Relaxed structures: amorphous Si62La17B16Y5 oxide

A learned potential made each cell by melting and quenching, and DFT then relaxed it at 0 K.

A cell of the glass, with its volume free (B6La6O65Si22Y2), relaxed in r2SCAN+rVV10:
101
Lattice="11.3019 0 0 0 11.3019 0 0 0 11.3019" pbc="T T T"
Y 5.675 0.753 0.25
Si 7.932 7.887 0.327
Si 10.063 10.031 0.343
B 2.563 0.958 0.401
Si 10.918 7.315 0.472
O 11.217 8.914 0.52
O 1.274 0.722 0.727
O 9.338 7.056 0.671
O 8.611 9.463 0.704
B 2.756 4.794 0.943
O 9.511 2.523 1.002
O 5.63 10.146 1.177
O 2.74 3.434 1.333
O 3.517 1.254 1.376
O 10.281 11.151 1.509
O 3.46 5.723 1.613
O 6.84 8.179 1.642
B 5.57 8.893 1.64
O 0.487 6.75 1.731
B 3.457 2.524 2.018
Si 0.344 0.55 2.051
O 10.973 4.314 2.159
O 4.546 8.237 2.215
O 6.319 1.34 2.251
La 5.772 6.052 2.278
Si 10.074 2.999 2.464
O 11.242 1.88 2.816
Si 11.206 5.714 2.903
O 6.404 3.954 2.997
La 7.789 10.489 3.068
O 1.08 10.882 3.129
O 4.183 2.664 3.152
Si 5.821 2.476 3.258
O 9.768 6.258 3.33
La 2.53 7.38 3.256
O 8.999 3.109 3.613
O 8.877 8.745 3.857
O 1.061 5.821 3.989
O 4.167 6.05 4.155
O 7.466 6.408 4.268
Si 8.889 7.218 4.324
Si 0.756 10.825 4.72
O 6.304 2.121 4.786
O 6.425 10.214 4.823
Y 7.636 4.289 4.928
O 1.047 9.271 5.119
O 10.55 11.259 5.063
O 1.696 0.479 5.631
O 4.061 10.839 5.639
O 8.357 0.777 5.715
Si 4.435 5.737 5.697
O 9.923 7.111 5.685
O 5.531 4.604 6.02
O 9.414 4.859 6.043
B 10.332 5.837 6.072
Si 5.575 10.494 6.136
Si 7.038 1.597 6.166
Si 9.883 0.807 6.303
O 2.09 7.358 6.333
O 4.841 7.146 6.365
O 3.084 5.07 6.486
Si 2.837 11.169 6.614
O 0.226 5.534 6.73
Si 1.302 8.733 6.685
O 10.416 2.198 6.791
O 7.459 7.913 6.762
O 6.03 0.593 6.921
O 7.35 2.905 7.033
Si 1.78 5.927 7.047
Si 5.956 7.856 7.302
O 2.299 9.836 7.339
O 5.471 9.426 7.353
O 0.086 8.508 7.642
O 9.944 11.159 7.694
O 3.228 0.918 7.785
La 4.69 3.468 7.976
La 9.213 8.252 8.088
La 9.567 3.877 8.235
O 1.936 5.917 8.647
O 5.858 7.068 8.728
O 8.438 5.993 8.819
O 0.827 0.879 8.974
Si 2.328 1.491 9.05
O 2.681 3.033 8.979
Si 10.571 0.457 9.092
O 0.024 4.248 9.544
O 6.243 4.744 9.502
Si 7.054 6.354 9.62
O 9.756 1.729 9.721
Si 1.039 5.398 9.925
O 7.789 8.168 10.012
O 5.694 2.557 10.115
B 6.63 3.548 10.065
O 10.272 10.541 10.123
O 3.04 0.839 10.426
O 7.962 3.368 10.392
O 0.166 6.726 10.389
Si 8.732 2.033 11
O 2.064 5.077 11.119
O 7.773 0.792 11.208
O 6.969 6.392 11.299

A cell of the glass, with its volume free (B6La6O65Si22Y2), relaxed in r2SCAN+rVV10:
101
Lattice="11.2977 0 0 0 11.2977 0 0 0 11.2977" pbc="T T T"
O 2.37 1.079 0.343
O 7.404 5.676 0.415
O 9.134 1.063 0.561
O 2.418 5.366 0.705
Si 1.562 10.996 0.668
Si 3.983 9.151 0.953
O 6.865 11.182 0.982
O 3.644 7.588 1.109
O 2.646 9.978 1.29
O 10.897 5.085 1.436
Si 2.825 6.441 1.871
O 0.547 11.201 1.94
Si 7.702 6.016 1.982
O 8.632 7.331 1.972
Si 9.176 1.446 2.144
O 10.435 9.269 2.16
O 4.955 9.536 2.229
O 10.225 2.666 2.269
B 10.663 10.602 2.303
O 8.443 4.606 2.412
Si 10.058 4.264 2.485
O 6.2 6.192 2.533
O 1.584 7.127 2.638
O 9.732 0.109 2.9
O 7.808 1.84 2.912
La 5.84 0.56 3.043
O 3.756 5.749 2.987
Si 9.479 8.226 3.007
B 4.57 9.212 3.532
Si 5.073 6.399 3.648
O 10.538 7.293 3.791
Si 0.81 7.196 4.047
O 4.768 7.961 4.024
O 8.568 9.019 4.038
O 10.284 4.397 4.115
O 3.113 1.606 4.337
O 4.077 10.178 4.33
O 5.416 2.718 4.434
O 8.028 6.124 4.435
O 6.791 10.427 4.64
La 7.605 3.48 4.71
B 8.115 10.108 4.726
O 1.038 5.835 4.928
O 1.294 8.442 4.993
Si 3.913 2.805 5.102
O 3.258 4.251 5.098
O 5.549 5.86 5.098
La 2.054 11.18 5.142
Si 11.084 4.894 5.417
O 9.024 10.809 5.514
Si 7.067 6.387 5.648
O 7.381 1.582 6.028
O 9.847 2.098 5.962
O 0.426 3.568 6.143
B 11.199 2.288 6.244
Si 8.753 0.884 6.351
O 10.216 5.712 6.493
O 0.655 1.226 6.606
O 6.914 7.685 6.561
Si 1.674 8.328 6.647
La 5.249 9.445 6.613
O 7.392 5.107 6.672
O 3.214 7.886 6.675
O 3.799 2.509 6.771
La 3.009 5.386 6.986
O 1.272 9.805 7.149
O 3.738 11.261 7.086
O 0.85 7.144 7.406
Si 10.6 6.644 7.818
O 9.135 0.464 7.943
Si 3.796 1.35 7.903
O 4.965 4.854 7.887
Si 6.526 4.684 7.964
O 7.354 10.162 7.981
O 9.655 7.903 8.053
O 7.033 3.178 8.256
B 8.275 10.85 8.64
O 5.285 8.558 8.726
La 0.232 11.198 8.656
Y 7.594 8.008 8.762
O 5.013 1.612 8.943
O 2.494 1.409 8.958
O 10.658 5.681 9.095
O 6.995 5.656 9.229
Si 6.331 2.369 9.472
O 2.359 5.299 9.467
O 7.292 1.235 10.002
O 8.647 10.546 9.981
B 5.467 8.75 10.073
O 0.767 2.767 10.323
Si 2.246 2.16 10.431
O 6.216 3.508 10.641
O 3.402 3.274 10.74
Y 0.372 4.855 10.703
Si 3.347 4.904 10.662
Si 6.343 5.141 10.673
O 6.589 8.289 10.658
O 0.804 10.505 10.652
O 4.793 5.599 10.836
O 4.497 9.482 10.786
Si 7.907 0.25 11.135

A cell of the glass, with its volume free (B5La6O62Si22Y), relaxed in r2SCAN+rVV10:
96
Lattice="11.0425 0 0 0 11.0425 0 0 0 11.0425" pbc="T T T"
O 3.911 10.038 0.028
O 4.22 1.465 0.504
O 7.899 4.619 0.475
O 2.257 6.024 0.531
O 3.508 3.605 0.684
O 5.915 3.104 1.028
Si 7.766 10.667 0.975
Si 4.595 0.015 1.079
Si 5.18 7.173 1.053
O 6.759 6.977 1.152
O 6.19 10.869 1.166
B 4.539 2.699 1.269
O 8.682 0.864 1.385
Si 3.175 5.024 1.388
O 4.592 5.771 1.534
O 9.193 6.777 1.509
Si 7.853 5.859 1.56
O 8.235 9.341 1.754
O 0.892 0.344 1.866
O 4.593 8.307 2.024
Si 9.241 8.208 2.244
O 10.766 8.764 2.27
O 4.005 10.762 2.568
O 4.424 2.533 2.7
La 8.568 2.856 2.655
O 2.563 4.666 2.836
O 7.76 5.127 2.987
O 2.166 8.955 3.004
Si 3.736 9.234 3.013
Si 0.777 1.238 3.16
O 10.644 2.34 3.21
O 0.947 6.602 3.228
Si 0.807 8.196 3.338
O 2.177 2.014 3.544
B 3.465 2.469 3.628
O 8.861 7.971 3.828
Si 1.996 5.635 4.015
O 5.904 6.826 4.399
O 3.238 6.547 4.501
O 4.238 8.943 4.529
O 0.608 0.349 4.592
O 3.767 2.832 4.947
O 0.217 8.441 4.851
O 8.676 3.713 5.027
Si 4.548 7.345 5.012
Si 9.651 8.507 5.14
O 1.351 4.821 5.212
Y 7.391 5.608 5.247
O 7.481 1.443 5.303
O 9.427 10.072 5.518
Si 10.607 0.099 5.817
B 6.428 0.759 5.932
Si 8.577 2.446 5.986
O 6.273 10.495 5.995
O 9.982 1.598 6.059
La 1.43 2.817 6.084
O 5.752 4.311 6.117
Si 4.761 3.053 6.238
O 9.074 7.479 6.242
O 5.421 1.577 6.511
O 4.502 7.509 6.609
La 4.19 10.004 6.808
O 0.331 10.734 7.182
O 2.505 0.703 7.255
O 3.703 3.395 7.427
O 8.223 2.891 7.505
O 7.141 6.392 7.465
Si 8.355 7.397 7.741
B 1.426 0.163 7.94
La 4.699 5.685 8.139
O 0.581 2.805 8.232
O 7.95 8.907 8.177
O 7.641 0.513 8.294
O 9.512 6.89 8.72
O 3.476 8.928 8.666
Si 8.254 1.935 8.813
Si 7.363 10.128 9.014
O 5.762 9.89 9.211
O 1.407 0.167 9.285
O 9.766 1.693 9.346
O 2.487 4.868 9.287
O 1.226 7.254 9.266
B 11.002 2.401 9.379
La 2.724 2.477 9.611
O 5.717 4.623 9.837
Si 10.674 7.234 9.806
Si 4.451 9.092 9.879
O 7.366 2.548 9.989
Si 1.533 5.864 10.109
O 10.967 5.723 10.494
O 4.879 7.639 10.538
O 8.088 10.314 10.451
O 0.599 2.423 10.568
O 10.387 8.596 10.574
Si 6.657 3.776 10.794
La 10.893 10.814 11.01

A cell of the glass, with its volume free (B6La6O65Si22Y2), relaxed in r2SCAN+rVV10:
101
Lattice="11.0108 0 0 0 11.0108 0 0 0 11.0108" pbc="T T T"
Si 0.148 3.764 0.28
Si 6.511 7.131 0.32
O 7.306 10.983 0.296
Si 7.425 1.606 0.531
O 4.03 4.452 0.481
O 7.585 8.325 0.546
Si 8.35 9.737 0.482
O 5.131 7.938 0.693
O 0.484 5.225 0.899
Si 3.566 7.627 0.909
O 2.597 1.955 1.197
O 5.922 1.974 1.204
O 6.733 5.862 1.301
O 10.793 2.745 1.496
B 3.374 4.949 1.506
O 8.599 1.79 1.603
O 3.187 6.301 1.756
O 10.57 7.557 1.795
O 3.069 8.848 1.809
O 9.293 9.921 1.787
O 4.567 10.915 1.985
B 9.805 2.055 2.127
Si 10.641 5.948 2.081
O 9.237 5.253 2.328
Si 5.353 1.235 2.575
O 2.84 4.198 2.574
Si 2.748 2.559 2.688
Si 9.984 8.769 2.699
Si 3.784 9.798 2.909
O 4.176 2.085 3.287
O 10.032 1.584 3.408
Y 7.488 5.805 3.439
O 6.562 0.825 3.472
O 0.473 5.753 3.492
O 8.682 8.091 3.498
O 0.085 9.403 3.654
O 2.557 10.433 3.742
O 1.596 2.273 3.797
O 5.361 6.604 3.766
O 4.955 9.19 3.837
O 6.637 3.951 4.158
O 2.192 7.892 4.317
Si 0.121 2.217 4.447
Si 1.526 9.327 4.428
La 3.12 5.888 4.55
B 8.096 8.783 4.57
Si 5.416 7.908 4.722
O 10.51 3.652 4.82
Si 10.749 5.254 4.865
O 7.028 8.04 5.136
O 8.585 9.876 5.089
B 5.857 3.779 5.238
La 7.776 1.051 5.258
O 9.36 5.96 5.253
O 4.558 4.004 5.505
O 10.93 1.313 5.766
O 1 5.484 5.883
O 1.296 9.821 5.939
O 4.487 7.584 5.982
O 6.084 10.96 6.279
O 6.623 3.177 6.398
O 6.541 5.796 7.009
O 1.873 3.268 7.144
La 8.496 6.957 7.232
O 3.258 0.227 7.252
Si 1.973 10.317 7.32
O 9.192 0.296 7.373
Si 10.648 1.09 7.351
Si 1.417 4.786 7.357
La 3.99 2.36 7.511
Si 6.772 4.305 7.599
B 8.881 10.018 7.694
O 2.634 5.707 7.843
Si 6.081 10.434 7.795
O 9.89 9.059 7.86
O 7.601 9.614 7.908
O 0.768 0.202 8.044
O 10.201 2.438 8.081
O 8.354 4.367 8.127
O 10.936 4.946 8.083
La 4.488 7.012 8.215
O 2.238 8.922 8.18
O 5.169 9.289 8.535
O 5.826 0.74 8.726
Si 9.84 3.89 8.658
O 5.602 4.004 8.659
O 9.189 7.103 9.368
Si 9.99 8.467 9.441
Si 1.952 8.851 9.792
O 6.268 6.44 9.888
O 3.457 2.018 9.965
O 0.465 8.295 9.984
O 9.324 9.731 10.218
O 9.926 3.887 10.261
O 7.477 2.637 10.362
O 2.928 7.64 10.41
La 4.505 10.921 10.415
O 1.454 3.204 10.518
O 2.366 10.222 10.45
Y 6.058 4.246 10.788
B 2.537 2.418 10.867

A cell of the glass, with its volume free (B6La6O65Si22Y2), relaxed in r2SCAN+rVV10:
101
Lattice="11.0758 0 0 0 11.0758 0 0 0 11.0758" pbc="T T T"
Si 4.569 3.629 0.028
O 10.198 5.335 0.011
Si 4.79 0.712 0.346
O 5.331 2.256 0.427
O 5.281 5.035 0.424
O 10.925 3.126 0.578
O 0.119 0.11 0.686
O 7.789 8.466 0.711
O 3.282 0.605 0.843
O 3.117 3.519 0.821
B 10.173 4.19 0.81
O 0.659 7.253 0.882
O 3.37 7.946 0.898
B 2.257 4.595 0.976
Si 1.854 8.354 1.007
Y 1.4 1.691 1.182
O 5.873 10.869 1.211
O 9.315 4.303 1.935
La 5.5 8.149 1.87
O 8.669 0.165 1.971
O 1.829 4.831 2.248
Y 9.266 8.995 2.241
Si 7.115 10.985 2.301
O 1.49 9.078 2.408
O 7.151 5.423 2.891
Si 8.788 5.434 3.047
O 7.128 9.518 3.017
O 0.563 2.671 3.111
O 9.361 6.939 3.059
O 6.739 1.158 3.295
O 3.043 2.744 3.54
Si 1.711 3.735 3.464
La 9.281 2.286 3.605
B 6.19 5.705 3.847
O 5.643 6.935 3.898
Si 2.225 8.835 3.856
O 3.795 9.091 3.927
O 1.902 7.283 4.309
O 9.158 4.654 4.433
O 5.789 4.705 4.72
O 1.245 9.807 4.714
O 1.534 4.702 4.76
O 9.627 10.13 4.779
Si 6.424 1.106 4.905
O 4.794 1.187 5.007
Si 3.44 2.083 5.003
O 10.476 1.78 5.431
Si 2.148 6.095 5.357
O 6.911 10.674 5.402
O 7.407 2.212 5.493
O 2.122 1.336 5.554
Si 11.026 9.736 5.649
O 7.82 8.268 5.65
O 3.734 5.994 5.761
La 5.408 8.534 5.774
Si 8.284 9.789 5.764
O 3.675 3.42 5.853
Si 4.686 4.656 5.909
La 9.735 6.377 6.104
Si 0.675 1.447 6.311
O 10.707 8.398 6.38
O 1.289 6.391 6.695
O 0.405 10.908 6.8
O 8.784 10.219 7.228
O 10.497 4.309 7.346
O 5.419 4.392 7.307
O 7.984 5.819 7.414
La 8.308 3.236 7.507
O 4.667 10.101 7.531
O 0.834 2.354 7.615
B 0.573 3.718 7.747
O 4.577 1.784 7.853
O 5.905 7.555 7.851
O 6.77 0.481 7.992
O 2.013 9.508 8.014
B 0.955 10.236 8.074
Si 5.202 0.338 8.283
O 1.616 4.42 8.302
Si 1.706 6.042 8.265
Si 5.224 3.196 8.433
Si 8.279 0.113 8.451
O 9.149 1.424 8.536
Si 7.142 6.712 8.475
O 3.126 6.641 8.596
O 6.667 2.946 9.018
O 0.117 10.596 9.092
O 8.249 7.705 9.214
O 0.535 6.666 9.252
La 3.867 8.582 9.32
O 4.165 3.691 9.551
O 6.639 5.626 9.608
O 8.092 10.282 9.792
O 4.892 0.065 9.898
Si 8.453 8.816 10.358
B 5.799 6.005 10.606
Si 0.167 10.091 10.619
Si 0.472 6.146 10.788
O 5.508 7.311 10.764
O 1.597 9.298 10.774
O 10.029 9.004 10.894
O 1.834 5.251 10.965

A cell of the glass, with its volume free (B6La6O65Si22Y2), relaxed in r2SCAN+rVV10:
101
Lattice="11.1015 0 0 0 11.1015 0 0 0 11.1015" pbc="T T T"
O 4.642 0.245 0.041
O 10.912 2.783 0.015
O 1.094 6.048 0.496
O 7.256 0.937 0.626
O 6.63 4.343 0.61
O 0.97 0.589 0.739
Si 1.544 10.176 0.744
O 9.484 4.8 0.799
Y 5.657 2.301 0.868
Si 4.664 7.563 0.952
O 5.118 9.186 0.981
O 9.191 10.221 1.049
B 4.935 10.574 1.097
O 0.279 9.197 1.154
B 9.997 9.229 1.519
O 5.644 6.607 1.845
O 3.267 7.568 1.845
O 2.638 10.052 1.924
Si 6.277 5.104 1.989
O 5.156 0.137 2.312
Si 8.958 4.485 2.279
La 0.56 6.795 2.434
O 9.658 8.257 2.399
O 7.776 5.549 2.601
O 8.512 2.99 2.719
O 5.528 3.986 2.878
Si 3.015 8.799 2.912
O 1.463 4.078 3.068
O 10.238 4.865 3.227
B 0.156 3.907 3.737
O 4.402 9.11 3.693
O 1.778 8.313 3.793
Si 5.267 10.48 3.764
O 10.749 2.633 3.993
Si 9.145 2.388 4.131
O 6.825 10.221 4.06
O 8.847 0.818 4.221
B 2.041 4.585 4.23
La 8.102 7.511 4.315
O 1.967 11.055 4.482
O 3.163 5.086 4.61
O 4.598 0.343 4.854
O 0.727 4.615 5.007
O 10.619 7.079 4.969
Si 8.02 10.785 5.06
La 0.288 9.641 5.197
O 9.043 9.553 5.173
Si 3.086 0.697 5.296
O 7.424 5.468 5.275
O 2.977 2.392 5.419
O 8.517 3.14 5.409
La 5.19 4.161 5.458
Si 11.06 5.82 5.879
O 6.613 8.15 5.882
Si 8.295 4.532 6.278
O 7.433 0.301 6.407
O 5.589 2.222 6.509
O 9.781 5.16 6.574
O 2.793 0.574 6.948
O 1.2 6.101 6.873
Si 2.507 2.2 6.999
O 0.917 2.468 7.129
O 10.885 11.033 7.141
B 6.729 8.177 7.197
O 1.11 8.727 7.218
Si 6.257 1.019 7.324
O 4.758 5.616 7.385
O 7.462 4.354 7.616
B 4.571 6.906 7.603
Si 1.77 7.344 7.694
O 3.368 7.594 7.661
Si 11.004 1.391 7.771
O 9.598 2.137 7.916
O 7.826 8.578 7.915
O 5.341 10.942 7.933
O 5.64 7.735 8.01
O 3.308 3.025 8.087
O 7.02 1.687 8.644
Y 0.267 9.724 8.984
Si 8.519 1.929 9.106
O 1.242 7.167 9.224
O 0.554 1.002 9.27
La 6.375 5.271 9.442
Si 8.169 8.413 9.527
La 4.54 9.588 9.455
O 2.432 4.887 9.618
O 10.851 4.947 9.627
Si 3.223 3.479 9.653
O 9.732 8.716 9.703
O 9.066 0.612 9.931
O 8.636 3.326 9.964
Si 1.131 5.753 10.054
O 7.675 6.998 10.065
O 4.685 3.486 10.281
O 7.365 9.693 10.293
O 2.067 9.794 10.365
O 2.363 2.405 10.52
O 4.591 7.192 10.517
Si 9.976 3.995 10.599
Si 0.929 1.721 10.708
Si 8.175 10.913 11.076
